Relaxed structures: MgS0.5Se0.5/In0.6875Ga0.3125As0.1875P0.8125 on GaAs(110)

Each layer is strained to the substrate's lattice, and an alloy is one quasirandom cell.

Bulk In0.6875Ga0.3125As0.1875P0.8125, strained in its (110) plane (3 As, 5 Ga, 11 In and 13 P atoms), relaxed in r2SCAN+rVV10:
32
Lattice="7.9917 0 0 0 11.302 0 0 0 8.3112" pbc="T T T"
P 5.889 9.864 0.927
P 1.91 4.34 1.008
P 6.079 4.366 1.021
Ga 0.007 5.713 0.979
In 3.987 5.754 1.016
P 2.109 9.789 1.024
In 0.02 11.202 0.982
Ga 3.985 11.238 1.006
P 4.004 1.28 2.985
As 0.084 7.064 3.005
Ga 2.041 8.485 3.033
As 7.982 1.34 3.112
In 2.041 2.872 3.068
In 5.948 2.89 3.068
P 3.914 7.122 3.113
In 5.964 8.545 3.091
P 2.022 4.216 5.207
P 5.968 4.246 5.204
In 3.979 5.761 5.222
As 2.002 9.667 5.201
In 4.011 11.293 5.215
In 0.015 5.725 5.258
P 5.985 9.747 5.323
In 7.973 11.239 5.262
P 0.001 1.388 7.286
In 2.014 2.842 7.306
In 5.973 2.853 7.315
P 4.003 7.2 7.284
Ga 5.983 8.481 7.319
P 3.988 1.312 7.395
P 7.986 7.153 7.394
Ga 2.009 8.449 7.351

A superlattice of the two layers (6 As, 10 Ga, 22 In, 32 Mg, 26 P, 16 S and 16 Se atoms), relaxed in r2SCAN:
128
Lattice="7.9917 0 0 0 11.302 0 0 0 33.386" pbc="T T T"
Mg 3.997 5.603 1.049
Mg 7.986 5.64 1.023
S 1.98 9.747 0.964
Se 6.011 9.769 1.019
Mg 3.925 11.214 1.004
S 1.985 4.226 1.112
S 6.002 4.218 1.09
Mg 0.072 11.27 1.145
Se 3.964 1.331 3.129
Mg 6.05 2.765 3.07
Mg 1.995 8.487 3.079
S 0.026 1.35 3.165
Mg 1.935 2.853 3.161
Se 0.026 6.922 3.218
Se 3.969 6.933 3.201
Mg 5.995 8.409 3.18
Mg 3.985 0.045 5.332
Mg 0.007 0.111 5.269
S 1.973 4.076 5.284
Se 6.017 4.065 5.268
Mg 3.933 5.496 5.275
Se 1.974 9.83 5.255
Se 6.014 9.851 5.267
Mg 0.064 5.573 5.365
Mg 6.056 8.364 7.33
S 0.024 1.351 7.371
S 3.97 1.355 7.388
Mg 5.997 2.696 7.413
Mg 1.993 2.771 7.352
S 0.02 6.93 7.387
Se 3.972 6.932 7.355
Mg 1.931 8.433 7.395
Mg 0.067 0.016 9.413
S 1.973 4.105 9.398
S 6.015 4.106 9.397
Mg 0.001 5.531 9.386
Mg 3.993 5.453 9.408
S 1.975 9.822 9.4
Se 6.015 9.826 9.402
Mg 3.929 11.257 9.385
S 0.023 1.359 11.448
Mg 6.05 2.765 11.425
Mg 1.991 8.488 11.442
Se 3.966 1.334 11.535
Mg 1.933 2.844 11.489
Se 0.023 6.897 11.545
Se 3.973 6.917 11.472
Mg 5.999 8.417 11.51
Mg 0.002 0.101 13.536
Mg 3.937 5.472 13.549
S 1.97 4.073 13.599
Se 6.019 4.054 13.613
Se 1.967 9.831 13.607
Se 6.021 9.844 13.602
Mg 3.99 0.028 13.745
Mg 0.059 5.573 13.737
S 0.02 1.356 15.631
Se 3.983 7.017 15.551
Mg 2 2.772 15.676
Mg 6.057 8.443 15.719
Mg 5.991 2.713 15.783
S 0.014 6.958 15.788
Mg 1.939 8.476 15.766
S 3.971 1.314 15.857
P 1.907 4.281 17.656
P 6.083 4.327 17.688
P 5.881 9.965 17.692
Ga 0.018 5.633 17.792
In 3.978 5.674 17.822
P 2.121 9.888 17.834
In 0.022 11.26 17.788
Ga 3.988 -0.001 17.883
As 0.087 7.137 19.712
P 4.009 1.411 19.779
In 2.037 2.98 19.814
In 5.956 3.013 19.829
P 3.92 7.197 19.818
Ga 2.043 8.572 19.796
In 5.97 8.639 19.835
As 7.98 1.454 19.877
In 7.977 0.011 22.014
In 4.009 0.066 21.965
P 2.023 4.321 21.957
P 5.97 4.354 21.968
In 0.017 5.827 21.991
In 3.979 5.87 21.965
As 2.005 9.733 21.972
P 5.985 9.821 22.078
P 0.005 1.47 24.045
P 3.988 1.404 24.131
In 2.013 2.937 24.055
In 5.978 2.94 24.068
P 7.988 7.241 24.137
P 4.006 7.282 24.053
Ga 2.012 8.534 24.127
Ga 5.984 8.572 24.085
Ga 0.008 5.798 26.025
P 5.889 9.961 26.001
In 0.02 0.001 26.076
Ga 3.987 0.037 26.056
P 1.907 4.419 26.087
P 6.086 4.441 26.097
In 3.99 5.827 26.103
P 2.112 9.888 26.097
P 4.004 1.383 28.024
As 0.087 7.162 28.038
Ga 2.048 8.575 28.096
As 7.98 1.403 28.249
In 2.03 2.954 28.158
In 5.959 2.976 28.156
P 3.918 7.205 28.203
In 5.966 8.64 28.167
In 4.005 0.1 30.238
P 2.018 4.319 30.293
P 5.97 4.359 30.281
In 0.019 5.824 30.28
In 3.972 5.877 30.344
As 2.012 9.759 30.266
In 7.979 0.03 30.445
P 5.973 9.848 30.399
In 1.999 2.856 32.324
In 5.99 2.858 32.302
Ga 2.001 8.417 32.323
Ga 5.987 8.444 32.287
P 3.992 1.391 32.4
P 7.983 7.178 32.42
P 0.002 1.413 32.533
P 4 7.182 32.493
